Relaxed structures: amorphous Si75Y25 oxynitride with 40% N

A learned potential made each cell by melting and quenching, and DFT then relaxed it at 0 K.

A cell of the glass, with its volume free (N24O37Si29Y10), relaxed in r2SCAN+rVV10:
100
Lattice="10.7799 0 0 0 10.7799 0 0 0 10.7799" pbc="T T T"
N 2.41 0.195 0.136
N 0.71 6.123 0.138
N 3.626 3.495 0.228
Si 7.119 8.574 0.288
Y 4.872 0.427 0.362
Si 10.23 4.991 0.61
N 7.974 2.766 0.727
O 2.439 8.325 0.701
Si 9.651 2.231 1.062
Si 1.909 6.814 1.138
N 10.749 3.526 1.224
O 8.494 8.268 1.34
N 6.213 9.599 1.265
Si 2.083 9.834 1.346
O 3.211 5.921 1.416
Si 4.366 3.512 1.668
O 5.464 2.202 1.817
N 5.791 4.592 1.815
O 9.543 5.779 1.873
Si 6.896 3.161 1.977
O 0.682 9.785 2.075
O 3.466 10.003 2.309
Si 8.7 7.005 2.396
Y 9.419 9.948 2.54
N 9.61 1.433 2.631
O 1.384 7.096 2.671
Y 1.132 2.947 3.021
O 3.416 3.606 3.017
O 7.348 6.43 3.01
Si 5.899 5.775 3.105
O 4.904 7.084 3.089
Y 5.683 9.171 3.313
O 2.202 1.206 3.457
N 7.466 2.988 3.559
Si 3.358 0.164 3.684
N 9.584 7.674 3.699
Y 3.16 5.758 3.764
O 4.891 0.66 3.923
Si 8.884 2.19 4.033
Si 0.358 6.961 3.975
O 7.746 9.28 3.973
O 5.289 4.959 4.378
N 0.784 5.352 4.36
O 10.252 3.007 4.624
Y 5.481 2.745 4.66
O 0.996 8.142 4.932
N 3.135 9.846 4.95
Si 8.513 8.223 5.099
O 8.399 1.244 5.359
Si 0.178 4.269 5.54
O 7.173 7.307 5.531
Si 2.436 8.428 5.614
O 3.155 6.969 5.696
O 9.648 7.442 6.153
O 8.735 9.549 6.171
O 9.631 4.8 6.304
O 1.646 1.1 6.388
N 1.566 3.808 6.434
Si 2.767 10.699 6.454
Si 8.142 0.23 6.628
O 4.1 0.652 6.947
N 5.783 2.822 6.862
Si 6.723 6.838 7.037
O 5.61 5.632 7.109
N 2.195 9.192 7.115
Si 9.609 6.164 7.177
N 6.63 0.125 7.44
Si 1.359 2.411 7.396
Y 2.502 5.725 7.534
Y 10.669 9.244 7.639
Si 5.398 1.365 7.696
O 6.069 8.19 7.665
O 10.561 2.45 7.802
O 9.241 0.327 7.873
Si 5.655 4.16 7.902
N 8.069 6.312 7.924
N 0.283 6.359 8.046
O 4.006 4.182 8.449
Si 6.316 9.549 8.52
O 0.927 0.034 8.68
Si 9.637 1.617 8.831
O 8.257 2.439 8.921
N 2.101 2.306 8.975
O 3.348 6.846 9.189
N 4.927 1.723 9.279
Y 2.871 8.974 9.27
O 4.937 9.779 9.346
N 6.451 4.375 9.387
Si 3.658 2.838 9.484
O 0.743 8.495 9.528
Si 0.105 7.029 9.598
Si 8.073 6.32 9.661
O 7.499 9.434 9.656
O 9.322 7.416 9.844
Si 1.286 1.01 9.899
Si 7.83 3.615 9.967
N 8.969 4.901 10.187
N 10.331 1.365 10.415
Y 4.804 5.727 10.457
N 6.752 6.994 10.53

A cell of the glass, with its volume free (N26O38Si31Y10), relaxed in r2SCAN+rVV10:
105
Lattice="11.1212 0 0 0 11.1212 0 0 0 11.1212" pbc="T T T"
N 7.83 1.195 0.064
Si 4.027 3.349 0.052
O 1.023 5.04 0.283
Y 5.532 0.759 0.627
N 4.463 6.554 0.644
Si 11.097 1.013 0.715
Si 8.353 10.814 0.704
Si 3.307 7.809 0.95
Si 0.602 6.386 1.084
O 6.46 4.974 1.342
N 9.946 11.015 1.311
O 3.941 4.104 1.541
O 3.685 0.155 1.611
O 1.926 7.168 1.684
Y 6.209 8.362 1.816
N 7.078 10.422 1.781
Si 4.899 5.389 1.863
Y 7.809 2.99 2.136
N 3.977 8.654 2.234
N 0.546 1.499 2.28
O 10.818 6.062 2.346
Si 3.585 10.212 2.746
Si 10.203 0.538 2.893
O 5.964 1.789 2.884
O 8.777 4.556 3.068
O 8.82 1.395 3.248
Si 1.664 2.199 3.421
O 3.33 2.356 3.373
N 4.826 6.16 3.351
Si 9.751 5.709 3.523
O 1.202 3.742 3.718
O 2.192 9.953 3.654
O 4.836 10.526 3.84
Si 4.865 2.467 3.918
O 9 7.109 3.855
O 7.054 8.751 3.915
Y 7.233 11.038 3.895
Y 2.942 7.451 4.047
N 10.479 10.51 4.015
O 5.642 3.898 4.25
Si 0.906 10.678 4.539
N 1.37 1.239 4.819
Si 5.501 5.479 4.762
Si 7.829 7.671 4.8
O 10.576 5.36 4.87
Si 0.89 4.635 5.03
O 2.003 5.81 5.204
O 6.903 6.356 5.246
O 4.534 8.234 5.16
Si 4.728 9.788 5.304
O 4.93 1.706 5.352
O 0.895 9.822 5.935
O 6.132 10.176 6.085
O 9.059 2.65 6.227
O 4.767 5.537 6.21
O 8.36 8.37 6.205
N 3.565 10.626 6.196
Si 1.316 1.947 6.385
N 0.838 3.638 6.423
O 8.672 0.022 6.495
Si 4.109 1.108 6.634
O 2.609 8.123 6.911
Si 9.46 1.334 7.147
N 0.033 0.977 7.227
N 2.782 1.892 7.233
Si 8.6 9.647 7.222
Y 2.912 6.132 7.318
Si 0.367 10.393 7.345
O 7.33 4.411 7.548
Si 2.988 9.589 7.461
Si 8.62 3.521 7.571
Y 6.513 6.331 7.748
Si 5.846 10.446 7.749
O 5.356 0.897 7.753
O 10.13 9.586 7.895
Si 0.403 4.232 7.984
O 9.872 4.567 7.974
N 7.313 9.798 8.35
N 4.461 9.65 8.407
N 1.661 10.167 8.412
N 8.833 2.113 8.582
N 1.045 5.713 8.666
N 4.458 6.998 8.893
N 0.971 3.25 9.243
N 8.041 7.276 9.239
Y 2.059 1.336 9.319
Si 4.494 8.554 9.707
Y 9.6 5.931 9.829
Si 7.447 8.777 9.795
Si 1.662 4.647 9.926
O 6.025 5.298 9.881
N 3.399 4.584 10.063
Si 4.502 5.9 10.146
Si 8.803 2.286 10.317
Y 0.86 9.205 10.311
N 2.992 8.596 10.626
N 5.926 8.865 10.615
N 8.343 3.938 10.735
O 8.56 9.542 10.757
O 0.952 0.173 10.857
Si 6.693 4.215 10.905
O 3.233 1.989 10.974
O 10.32 2.161 10.986
N 5.656 2.918 11.015
O 10.951 7.314 11.11

A cell of the glass, with its volume free (N24O37Si29Y10), relaxed in r2SCAN+rVV10:
100
Lattice="11.0493 0 0 0 11.0493 0 0 0 11.0493" pbc="T T T"
N 1.75 1.41 0.237
O 8.022 9.901 0.279
O 10.485 10.639 0.274
Si 4.814 6.02 0.443
Y 6.422 3.198 0.58
O 1.945 8.612 0.644
O 8.379 3.935 0.809
N 9.091 6.896 0.801
O 5.306 7.472 0.938
N 6.157 0.36 1.205
N 10.532 2.208 1.24
Si 10.723 6.494 1.154
Si 9.741 3.688 1.623
N 3.403 0.202 1.676
Si 10.379 0.571 1.684
N 10.874 4.911 1.666
O 4.943 4.985 1.689
Si 7.54 10.58 1.683
Si 1.88 1.068 1.978
O 4.705 2.414 2.084
O 8.882 0.258 2.275
Si 4.888 0.823 2.324
N 0.665 0.042 2.554
N 11.018 7.419 2.595
O 7.182 9.36 2.67
Y 1.506 8.945 2.771
Y 8.763 7.795 2.933
Y 5.331 8.2 2.852
O 2.067 2.381 2.999
O 7.02 2.66 2.975
O 9.414 3.703 3.285
Y 5.201 3.921 3.47
O 6.688 6.584 3.535
O 3.278 7.583 3.547
Y 10.953 5.418 3.839
N 4.973 0.377 4.046
Si 8.132 3.073 4.038
Si 2.114 2.507 4.61
O 8.991 6.155 4.578
O 7.227 4.261 4.845
Si 7.43 5.889 4.801
Si 3.108 6.703 4.917
N 9.084 8.879 4.938
O 8.839 2.08 5.05
O 4.115 5.311 4.989
O 1.099 3.657 5.123
N 3.815 2.781 5.205
O 0.92 9.503 5.216
N 2.117 0.954 5.328
N 1.573 6.218 5.266
Si 3.877 0.994 5.386
N 6.162 8.973 5.365
Si 5.865 10.729 5.438
Si 10.416 9.318 5.8
Si 7.808 9.323 5.93
N 7.507 11.018 5.866
O 3.94 7.599 6.02
O 6.633 6.478 6.126
N 10.355 0.016 6.236
Si 8.861 0.978 6.242
Si 1.061 10.951 6.162
Si 4.09 4.164 6.293
Si 1.363 4.906 6.304
Si 5.529 7.741 6.366
N 4.624 0.071 6.552
O 2.709 4.446 7.096
O 10.594 8.295 7.105
O 5.352 4.318 7.224
O 0.068 4.913 7.185
O 8.588 1.89 7.556
N 7.963 8.785 7.577
O 1.69 10.509 7.596
N 5.454 7.88 8.037
Si 9.374 7.944 8.118
Y 3.866 9.655 8.193
Y 6.516 5.752 8.469
N 8.973 6.372 8.81
Si 6.657 8.839 8.819
O 9.207 0.029 9.129
Si 8.805 1.653 9.179
Y 10.71 4.735 9.246
O 2.212 8.081 9.208
N 5.917 10.233 9.363
N 10.216 2.491 9.605
N 9.764 8.617 9.699
Y 1.016 9.863 9.679
O 3.046 10.573 9.947
O 7.168 7.764 9.979
N 7.323 1.725 10.061
Si 6.118 0.548 10.342
Si 8.726 7.281 10.31
O 1.171 3.856 10.43
O 5.725 5.193 10.378
Si 9.272 10.083 10.364
O 4.663 1.432 10.463
Si 2.119 7.347 10.67
Si 0.428 2.485 10.796
O 0.623 6.617 10.8
O 3.288 6.263 10.935
Si 3.282 0.702 11.009

A cell of the glass, with its volume free (N26O38Si31Y10), relaxed in r2SCAN+rVV10:
105
Lattice="11.0346 0 0 0 11.0346 0 0 0 11.0346" pbc="T T T"
N 7.551 4.869 0.013
O 2.948 0.559 0.093
Si 4.764 7.902 0.312
O 8.35 2.221 0.394
Y 5.164 0.212 0.766
N 10.451 0.379 0.95
Si 1.764 5.446 1.004
Si 8.252 3.727 1.07
N 9.925 4.294 1.054
Y 7.796 8.238 1.18
O 5.653 8.934 1.25
Si 9.89 5.989 1.325
Y 1.354 1.645 1.393
Si 0.521 8.203 1.474
O 5.641 2.058 1.572
N 0.46 6.47 1.635
O 4.333 7.022 1.671
O 10.055 8.836 1.767
O 5.327 4.64 1.871
N 7.924 10.353 2.057
Si 9.645 10.488 2.069
N 2.656 4.977 2.343
Si 6.002 3.251 2.542
Si 4.204 5.609 2.528
O 8.853 6.393 2.515
N 7.635 3.635 2.643
O 1.462 8.954 2.566
O 11.026 2.333 2.899
O 2.457 0.886 3.004
O 4.853 10.709 2.97
Y 4.896 8.534 3.437
Si 3.574 0.148 3.832
O 7.22 8.597 3.832
Si 7.966 10.219 3.757
N 9.695 10.65 3.783
O 5.288 3.07 4.025
N 4.519 6.193 4.076
Y 8.762 4.835 4.181
Si 1.633 8.905 4.236
Si 10.797 2.548 4.442
O 3.115 9.649 4.359
Y 2.089 5.279 4.558
O 1.674 7.36 4.637
O 9.105 2.383 4.943
N 0.061 4.154 4.851
O 4.022 0.992 5.151
N 7.418 10.935 5.235
Si 10.686 10.861 5.16
O 0.434 1.296 5.301
Si 4.46 2.526 5.289
Si 7.172 7.898 5.426
N 0.623 9.564 5.374
N 7.019 6.158 5.613
Si 5.184 6.47 5.604
O 3.129 3.513 5.652
Si 8.358 1.247 5.85
N 5.505 8.174 5.866
N 8.61 8.445 6.067
N 9.607 5.69 6.347
N 9.586 0.125 6.534
Si 10.963 4.632 6.545
Y 10.915 7.665 6.51
Si 8.278 9.985 6.557
N 5.135 2.975 6.788
N 1.219 5.737 6.835
N 4.11 5.814 6.761
O 7.613 4.067 6.898
Si 8.061 5.614 6.965
Si 3.91 4.122 7.077
O 7.501 1.673 7.155
O 10.94 3.295 7.436
Si 6.635 2.982 7.604
Si 2.595 6.089 7.763
O 7.529 9.958 8.01
Y 0.049 1.296 8.078
Y 4.745 8.74 8.373
N 3.059 4.525 8.513
O 7.846 6.123 8.518
N 2.63 7.602 8.521
O 10.384 8.034 8.496
O 3.96 10.712 8.827
O 1.279 10.85 8.987
O 2.31 2.059 9.109
O 6.296 3.322 9.094
O 9.862 4.702 9.448
Si 2.686 0.412 9.512
O 9.062 0.579 9.496
Si 7.958 10.38 9.524
Si 2.64 3.513 9.838
Si 8.549 5.618 9.922
N 5.531 7.243 10.048
Si 10.184 8.176 10.044
Si 2.211 7.846 10.148
O 10.681 2.302 10.243
O 8.867 9.222 10.299
O 6.624 10.609 10.313
Y 5.437 4.845 10.371
Si 10.703 3.921 10.599
N 0.707 8.444 10.8
Si 9.546 1.282 10.929
O 3.845 3.454 10.857
N 1.325 4.12 10.899
O 2.501 6.411 10.931
N 9.361 6.857 10.881
O 3.423 8.762 10.856

A cell of the glass, with its volume free (N24O37Si29Y10), relaxed in r2SCAN+rVV10:
100
Lattice="10.7503 0 0 0 10.7503 0 0 0 10.7503" pbc="T T T"
O 9.703 4.285 0.028
O 3.454 7.968 0.013
Y 8.756 8.106 0.034
O 7.457 5.924 0.127
O 6.106 0.628 0.246
N 1.089 2.958 0.24
N 5.988 3.555 0.25
Si 4.344 3.878 0.335
Y 0.926 5.497 0.275
N 3.975 5.615 0.317
N 2.091 0.406 0.397
O 10.161 0.904 0.4
O 8.375 2.377 0.722
Y 4.487 10.093 0.734
Si 0.523 10.517 0.767
Si 8.747 5.283 0.913
Y 7.974 0.232 1.022
O 9.802 6.499 1.127
Si 2.028 2.005 1.405
Si 3.503 6.892 1.407
Si 7.081 3.225 1.457
N 3.557 2.844 1.604
O 7.151 8.552 1.604
N 2.049 6.483 2.054
O 4.708 7.745 2.135
N 8.043 4.466 2.193
O 0.037 9.948 2.194
N 6.276 2.481 2.742
N 4.59 0.381 2.804
N 1.406 1.434 2.843
Si 4.547 2.105 2.798
Si 6.233 7.89 2.79
O 7.488 0.029 3.087
O 0.567 4.376 3.163
Si 1.559 5.615 3.428
O 6.633 6.439 3.385
Si 0.728 10.728 3.52
Si 7.681 5.192 3.684
Si 5.957 10.694 3.69
O 2.906 4.985 4.124
N 5.998 8.979 4.145
O 9.036 5.916 4.22
N 4.515 2.87 4.416
N 1.587 9.584 4.375
Si 6.261 2.714 4.458
N 10.3 0.607 4.587
Y 0.465 2.621 4.648
N 0.96 6.688 4.65
O 3.588 7.759 4.731
N 7.194 4.057 4.872
O 9.624 8.485 4.924
Si 10.022 6.935 5.032
Si 1.995 8.118 4.957
Y 8.478 10.297 5.044
N 6.302 0.99 5.143
Si 3.683 4.097 5.181
Si 4.887 8.473 5.381
O 1.913 1.175 5.888
O 4.562 5.029 6.138
O 4.58 9.878 6.178
O 2.544 3.543 6.31
O 5.51 7.415 6.443
Y 0.62 10.193 6.445
Si 5.413 0.471 6.534
O 9.832 3.077 6.557
O 1.829 8.146 6.598
N 9.767 6.446 6.664
Y 8.177 4.64 6.824
Si 2.736 1.999 6.956
O 4.373 1.637 7.088
O 7.925 8.865 7.098
N 9.06 0.472 7.23
Si 5.103 6.054 7.243
Y 1.318 6.137 7.368
Si 9.13 7.747 7.605
Si 9.12 2.09 7.687
O 6.42 0.172 7.809
O 7.621 2.751 7.936
N 6.354 5.362 8.102
N 10.321 8.813 8.056
Si 7.969 10.232 8.066
O 3.802 6.438 8.282
N 1.956 1.732 8.469
O 1.861 9.811 8.762
O 1.353 4.531 8.898
N 8.453 6.984 8.934
O 9.885 2.347 9.105
Si 0.755 8.665 9.162
Y 5.689 2.025 9.288
Si 6.985 6.314 9.324
Si 2.521 0.405 9.429
O 1.201 7.117 9.404
O 4.106 0.221 9.473
Si 2.035 3.166 9.465
N 3.699 3.26 9.664
O 5.76 7.389 9.725
O 8.101 9.959 9.668
Si 4.237 6.807 9.831
O 0.176 9.162 10.642
Si 10.009 2.58 10.697

A cell of the glass, with its volume free (N26O38Si31Y10), relaxed in r2SCAN+rVV10:
105
Lattice="10.9783 0 0 0 10.9783 0 0 0 10.9783" pbc="T T T"
N 0.725 3.79 0.072
O 7.25 8.505 0.223
Si 8.351 0.439 0.341
O 0.989 0.356 0.447
Si 8.138 7.195 0.523
O 3.701 0.107 0.692
O 7.203 5.919 0.744
Si 5.286 10.722 0.741
N 6.759 0.778 0.865
O 2.896 7.357 0.906
Si 6.329 2.479 1.014
O 9.525 1.695 1.124
N 9.401 10.262 1.104
Si 10.697 0.427 1.386
Si 0.565 4.235 1.627
O 4.951 2.319 1.824
O 8.981 7.494 1.878
N 7.426 3.293 2.022
O 0.986 5.829 1.965
O 5.503 9.868 2.132
O 9.983 4.096 2.241
Si 2.461 6.623 2.3
Si 9.499 9.045 2.275
Si 8.965 2.78 2.361
O 1.522 3.147 2.416
O 3.523 5.371 2.524
O 0.068 8.767 2.625
Y 7.121 5.38 2.84
O 0.11 0.546 2.974
O 3.153 10.163 3.421
Si 4.683 9.757 3.529
O 8.613 9.372 3.602
O 5.573 4.224 3.671
N 8.775 1.9 3.781
Y 6.23 2.094 3.835
Y 10.728 6.569 3.808
N 2.27 7.455 3.788
Si 4.029 4.618 3.92
O 4.904 8.2 4.011
Si 1.587 3.324 4.06
Si 10.226 1.239 4.287
Y 1.313 9.673 4.262
N 0.736 4.777 4.487
O 8.481 5.924 4.467
N 3.183 3.334 4.578
O 5.331 10.831 4.665
Si 3.694 7.361 4.766
N 0.359 2.343 4.895
O 4.157 5.828 5.025
Si 9.211 9.426 5.136
O 10.084 10.861 5.199
N 10.458 8.267 5.279
Si 10.97 3.87 5.691
O 7.095 4.129 5.851
Si 8.225 5.316 5.99
Si 4.726 0.501 6.124
N 5.596 1.974 6.096
N 3.09 0.687 6.31
O 9.594 4.453 6.282
O 3.704 8.001 6.27
N 8.106 9.31 6.364
Si 0.143 8.142 6.82
Y 3.492 3.212 6.93
N 1.477 9.297 6.889
Si 6.576 3.047 7
N 1.063 3.773 7.027
N 1.26 6.825 6.991
N 7.826 6.36 7.257
O 0.705 0.827 7.435
Si 2.523 7.963 7.385
Si 8.269 7.993 7.448
Si 2.062 10.866 7.409
O 5.272 10.632 7.512
N 7.873 2.279 7.729
Si 1.278 5.332 7.825
Y 7.497 10.966 7.827
Si 0.877 2.322 8.032
N 9.926 8.03 8.034
N 5.586 3.928 8.133
O 2.839 5.157 8.241
O 7.297 8.7 8.646
O 2.278 2.427 8.802
N 10.513 2.644 8.908
O 2.981 7.859 8.93
N 2.797 10.579 8.92
N 0.039 5.538 9.029
Si 4.438 10.924 9.009
Si 8.871 2.309 9.072
Y 7.196 5.276 9.31
Si 10.464 7.154 9.418
N 4.754 1.504 9.484
Si 5.119 3.094 9.553
N 8.582 0.754 9.72
O 5.643 6.968 9.735
Si 10.585 4.065 9.851
Si 6.25 8.475 9.885
O 8.87 3.868 9.99
Y 3.588 6.071 10.08
N 5.324 9.863 10.141
O 9.021 6.78 10.206
O 0.437 8.059 10.317
O 3.988 3.919 10.425
O 6.422 3.309 10.57
Y 2.154 9.338 10.709
Y 2.721 2.026 10.968
